Relaxed crystal structures

CaW53 (Pm-3m), no spin, relaxed in r2SCAN:
{"group": "Pm-3m", "cell": {"a": 9.526}, "sites": [["Ca", "1a", 0, 0, 0], ["W", "6e", 0.3337, 0, 0], ["W", "12i", 0, 0.3339, 0.3339], ["W", "8g", 0.3334, 0.3334, 0.3334], ["W", "8g", 0.1707, 0.1707, 0.1707], ["W", "12j", 0.5, 0.1668, 0.1668], ["W", "6f", 0.1662, 0.5, 0.5], ["W", "1b", 0.5, 0.5, 0.5]]}
